Relaxed structures: P-3m1 HfS2(0001) on Pnma Sr2Ge(001)

11 cells of HfS2(0001) on 3 of Sr2Ge(001), with [5-4-10] along [1-10]; the film is strained by +2.4% and −2.7% in the plane and +0.5% along its normal. The learned potential PET-MAD placed the film on the substrate, for up to three pairs of terminations. DFT then relaxed up to 6 Å on each side of the interface, with the rest of the substrate held and the rest of the film rigid, and the same atoms of each slab alone.

The interface (30 Ge, 44 Hf, 88 S and 60 Sr atoms), relaxed in r2SCAN+rVV10:
222
Lattice="5.1402 8.1103 0 -10.2805 8.1103 0 0 0 60.48" pbc="T T F"
Sr -1.284 3.68 7.638
Sr -6.424 11.79 7.638
Sr -1.284 11.79 7.638
Sr -3.863 7.034 8.28
Sr 1.278 7.034 8.28
Sr -3.863 15.145 8.28
Ge 1.282 2.035 8.436
Ge -3.858 10.145 8.436
Ge 1.282 10.145 8.436
Sr -1.289 1.112 10.037
Sr -6.429 9.222 10.037
Sr -1.289 9.222 10.037
Ge -6.433 6.03 10.076
Ge -1.293 6.03 10.076
Ge -6.433 14.14 10.076
Sr -3.858 3.962 10.886
Sr 1.282 3.962 10.886
Sr -3.858 12.072 10.886
Sr -8.995 7.959 12.326
Sr -3.855 7.959 12.326
Sr 1.285 7.959 12.326
Ge -1.285 2.056 13.028
Ge -6.425 10.166 13.028
Ge -1.285 10.166 13.028
Sr -6.425 5.287 13.25
Sr -1.285 5.287 13.25
Sr -6.425 13.398 13.25
Sr 1.285 2.823 14.755
Sr -3.855 10.933 14.755
Sr 1.285 10.933 14.755
Ge -3.855 6.054 14.977
Ge 1.285 6.054 14.977
Ge -3.855 14.164 14.977
Sr -6.425 8.261 15.679
Sr -1.285 8.261 15.679
Sr 3.855 8.261 15.679
Sr -1.285 4.206 17.111
Sr -6.425 12.316 17.111
Sr -1.285 12.316 17.111
Ge -8.995 10.109 17.813
Ge -3.855 10.109 17.813
Ge 1.285 10.109 17.813
Sr -3.855 6.878 18.035
Sr 1.285 6.878 18.035
Sr -3.855 14.988 18.035
Sr -1.285 1.232 19.54
Sr -6.425 9.343 19.54
Sr -1.285 9.343 19.54
Ge -6.425 6.111 19.762
Ge -1.285 6.111 19.762
Ge 3.855 6.111 19.762
Sr -3.855 3.904 20.464
Sr 1.285 3.904 20.464
Sr -3.855 12.015 20.464
Sr -8.995 7.959 21.895
Sr -3.855 7.959 21.895
Sr 1.285 7.959 21.895
Ge -1.285 2.056 22.598
Ge -6.425 10.166 22.598
Ge -1.285 10.166 22.598
Sr -6.425 5.287 22.819
Sr -1.285 5.287 22.819
Sr -6.425 13.398 22.819
Sr 1.285 2.823 24.325
Sr -3.855 10.933 24.325
Sr 1.285 10.933 24.325
Ge -3.855 6.054 24.546
Ge 1.285 6.054 24.546
Ge -3.855 14.164 24.546
Sr -6.454 8.19 25.32
Sr 3.843 8.223 25.307
Sr -1.233 8.213 25.352
Sr -1.31 4.069 26.662
Sr -1.236 12.134 26.739
Sr -6.446 12.078 26.778
Ge 1.22 2.011 27.489
Sr 1.312 6.919 27.537
Ge 1.312 10.105 27.451
Sr -3.877 15.03 27.52
Sr -3.854 7.127 27.569
Ge -3.829 10.267 27.568
Ge -6.362 6.094 28.937
Ge -1.289 6.133 28.897
Ge -6.431 14.089 29.032
Sr 3.805 9.098 29.497
Sr -6.593 9.143 29.721
Sr -1.184 9.161 29.774
Sr -3.696 4.242 29.894
Sr 1.108 4.299 30.074
Sr -3.698 12.609 30.132
S -1.332 3.823 32.173
S 1.008 9.77 32.192
S -8.292 10.466 32.233
S 1.531 6.085 32.306
S -7.845 6.774 32.256
S -1.807 7.525 32.28
S 4.297 8.23 32.274
S -5.035 9.004 32.297
S -2.243 11.179 32.27
S -5.578 12.665 32.333
S -4.623 5.369 32.351
Hf -0.108 2.101 33.73
Hf -0.549 5.823 33.733
Hf -3.378 3.611 33.775
Hf 2.709 4.352 33.847
Hf -3.803 7.296 33.826
Hf 2.256 8.02 33.778
Hf -7.109 8.708 33.788
Hf -1.021 9.462 33.786
Hf -4.328 10.955 33.822
Hf -1.503 13.199 33.817
Hf -4.742 14.643 33.774
S -2.154 1.891 35.171
S 0.612 4.067 35.168
S -2.586 5.546 35.195
S 3.466 6.322 35.222
S -5.887 7.039 35.234
S 0.192 7.768 35.193
S -9.182 8.528 35.186
S -3.073 9.267 35.233
S -6.385 10.69 35.224
S -0.276 11.445 35.2
S -3.559 12.923 35.219
S -1.432 3.84 38.192
S -4.703 5.315 38.192
S 1.372 6.052 38.192
S -7.974 6.79 38.192
S -1.899 7.527 38.192
S 4.176 8.264 38.192
S -5.17 9.001 38.192
S 0.905 9.739 38.192
S -8.441 10.476 38.192
S -2.366 11.213 38.192
S -5.638 12.688 38.192
Hf -0.21 2.118 39.631
Hf -3.481 3.593 39.631
Hf 2.594 4.33 39.631
Hf -0.678 5.805 39.631
Hf -3.949 7.279 39.631
Hf 2.126 8.017 39.631
Hf -7.22 8.754 39.631
Hf -1.145 9.491 39.631
Hf -4.416 10.966 39.631
Hf -1.612 13.178 39.631
Hf -4.883 14.652 39.631
S -2.257 1.872 41.071
S 0.547 4.084 41.071
S -2.724 5.559 41.071
S 3.351 6.296 41.071
S -5.995 7.034 41.071
S 0.08 7.771 41.071
S -9.266 8.508 41.071
S -3.192 9.245 41.071
S -6.463 10.72 41.071
S -0.388 11.457 41.071
S -3.659 12.932 41.071
S -1.432 3.84 44.107
S -4.703 5.315 44.107
S 1.372 6.052 44.107
S -7.974 6.79 44.107
S -1.899 7.527 44.107
S 4.176 8.264 44.107
S -5.17 9.001 44.107
S 0.905 9.739 44.107
S -8.441 10.476 44.107
S -2.366 11.213 44.107
S -5.638 12.688 44.107
Hf -0.21 2.118 45.547
Hf -3.481 3.593 45.547
Hf 2.594 4.33 45.547
Hf -0.678 5.805 45.547
Hf -3.949 7.279 45.547
Hf 2.126 8.017 45.547
Hf -7.22 8.754 45.547
Hf -1.145 9.491 45.547
Hf -4.416 10.966 45.547
Hf -1.612 13.178 45.547
Hf -4.883 14.652 45.547
S -2.257 1.872 46.986
S 0.547 4.084 46.986
S -2.724 5.559 46.986
S 3.351 6.296 46.986
S -5.995 7.034 46.986
S 0.08 7.771 46.986
S -9.266 8.508 46.986
S -3.192 9.245 46.986
S -6.463 10.72 46.986
S -0.388 11.457 46.986
S -3.659 12.932 46.986
S -1.509 3.834 49.997
S -4.781 5.309 49.997
S 1.294 6.046 49.997
S -8.052 6.783 49.997
S -1.977 7.521 49.997
S 4.098 8.258 49.997
S -5.248 8.995 49.997
S 0.827 9.733 49.997
S -8.519 10.47 49.997
S -2.444 11.207 49.997
S -5.715 12.682 49.997
Hf -0.288 2.118 51.435
Hf -3.559 3.593 51.435
Hf 2.516 4.33 51.435
Hf -0.755 5.805 51.435
Hf -4.026 7.279 51.435
Hf 2.049 8.016 51.435
Hf -7.297 8.754 51.435
Hf -1.222 9.491 51.435
Hf -4.493 10.966 51.435
Hf -1.69 13.178 51.435
Hf -4.961 14.652 51.435
S -2.341 1.867 52.873
S 0.463 4.079 52.873
S -2.808 5.553 52.873
S 3.267 6.29 52.873
S -6.079 7.028 52.873
S -0.005 7.765 52.873
S -9.351 8.502 52.873
S -3.276 9.24 52.873
S -6.547 10.714 52.873
S -0.472 11.452 52.873
S -3.743 12.926 52.873

The strained slab of P-3m1 HfS2(0001) alone (44 Hf and 88 S atoms), relaxed in r2SCAN+rVV10:
132
Lattice="5.1402 8.1103 0 -10.2805 8.1103 0 0 0 33.6" pbc="T T F"
S -1.297 3.844 6.522
S -4.568 5.319 6.521
S 1.507 6.057 6.521
S -7.839 6.794 6.523
S -1.764 7.532 6.522
S 4.312 8.268 6.523
S -5.036 9.006 6.522
S 1.039 9.744 6.522
S -8.306 10.48 6.521
S -2.232 11.216 6.523
S -5.502 12.692 6.522
Hf -0.074 2.123 7.961
Hf -3.345 3.596 7.96
Hf 2.728 4.335 7.959
Hf -0.545 5.811 7.959
Hf -3.815 7.284 7.96
Hf 2.262 8.022 7.96
Hf -7.084 8.757 7.962
Hf -1.01 9.496 7.964
Hf -4.282 10.971 7.961
Hf -1.477 13.181 7.959
Hf -4.748 14.656 7.963
S -2.125 1.88 9.396
S 0.679 4.092 9.396
S -2.592 5.566 9.395
S 3.482 6.303 9.396
S -5.863 7.039 9.397
S 0.212 7.777 9.397
S -9.134 8.515 9.398
S -3.061 9.252 9.397
S -6.331 10.727 9.397
S -0.256 11.465 9.397
S -3.527 12.938 9.398
S -1.412 3.836 12.398
S -4.683 5.311 12.398
S 1.392 6.048 12.398
S -7.954 6.785 12.398
S -1.879 7.522 12.398
S 4.196 8.26 12.398
S -5.15 8.997 12.398
S 0.925 9.734 12.398
S -8.421 10.472 12.398
S -2.346 11.209 12.398
S -5.618 12.684 12.398
Hf -0.19 2.114 13.838
Hf -3.461 3.588 13.838
Hf 2.614 4.326 13.838
Hf -0.658 5.8 13.838
Hf -3.929 7.275 13.838
Hf 2.146 8.012 13.838
Hf -7.2 8.749 13.838
Hf -1.125 9.487 13.838
Hf -4.396 10.961 13.838
Hf -1.592 13.173 13.838
Hf -4.863 14.648 13.838
S -2.237 1.868 15.277
S 0.567 4.08 15.277
S -2.704 5.554 15.277
S 3.371 6.292 15.277
S -5.975 7.029 15.277
S 0.1 7.766 15.277
S -9.246 8.504 15.277
S -3.172 9.241 15.277
S -6.443 10.716 15.277
S -0.368 11.453 15.277
S -3.639 12.927 15.277
S -1.412 3.836 18.314
S -4.683 5.311 18.314
S 1.392 6.048 18.314
S -7.954 6.785 18.314
S -1.879 7.522 18.314
S 4.196 8.26 18.314
S -5.15 8.997 18.314
S 0.925 9.734 18.314
S -8.421 10.472 18.314
S -2.346 11.209 18.314
S -5.618 12.684 18.314
Hf -0.19 2.114 19.753
Hf -3.461 3.588 19.753
Hf 2.614 4.326 19.753
Hf -0.658 5.8 19.753
Hf -3.929 7.275 19.753
Hf 2.146 8.012 19.753
Hf -7.2 8.749 19.753
Hf -1.125 9.487 19.753
Hf -4.396 10.961 19.753
Hf -1.592 13.173 19.753
Hf -4.863 14.648 19.753
S -2.237 1.868 21.192
S 0.567 4.08 21.192
S -2.704 5.554 21.192
S 3.371 6.292 21.192
S -5.975 7.029 21.192
S 0.1 7.766 21.192
S -9.246 8.504 21.192
S -3.172 9.241 21.192
S -6.443 10.716 21.192
S -0.368 11.453 21.192
S -3.639 12.927 21.192
S -1.489 3.83 24.203
S -4.761 5.304 24.203
S 1.314 6.042 24.203
S -8.031 6.779 24.203
S -1.957 7.516 24.203
S 4.118 8.254 24.203
S -5.228 8.991 24.203
S 0.847 9.728 24.203
S -8.499 10.466 24.203
S -2.424 11.203 24.203
S -5.695 12.677 24.203
Hf -0.268 2.114 25.641
Hf -3.539 3.588 25.641
Hf 2.536 4.326 25.641
Hf -0.735 5.8 25.641
Hf -4.006 7.275 25.641
Hf 2.069 8.012 25.641
Hf -7.277 8.749 25.641
Hf -1.202 9.487 25.641
Hf -4.473 10.961 25.641
Hf -1.67 13.173 25.641
Hf -4.941 14.648 25.641
S -2.321 1.862 27.079
S 0.483 4.074 27.079
S -2.788 5.549 27.079
S 3.287 6.286 27.079
S -6.059 7.023 27.079
S 0.015 7.761 27.079
S -9.331 8.498 27.079
S -3.256 9.235 27.079
S -6.527 10.71 27.079
S -0.452 11.447 27.079
S -3.723 12.922 27.079
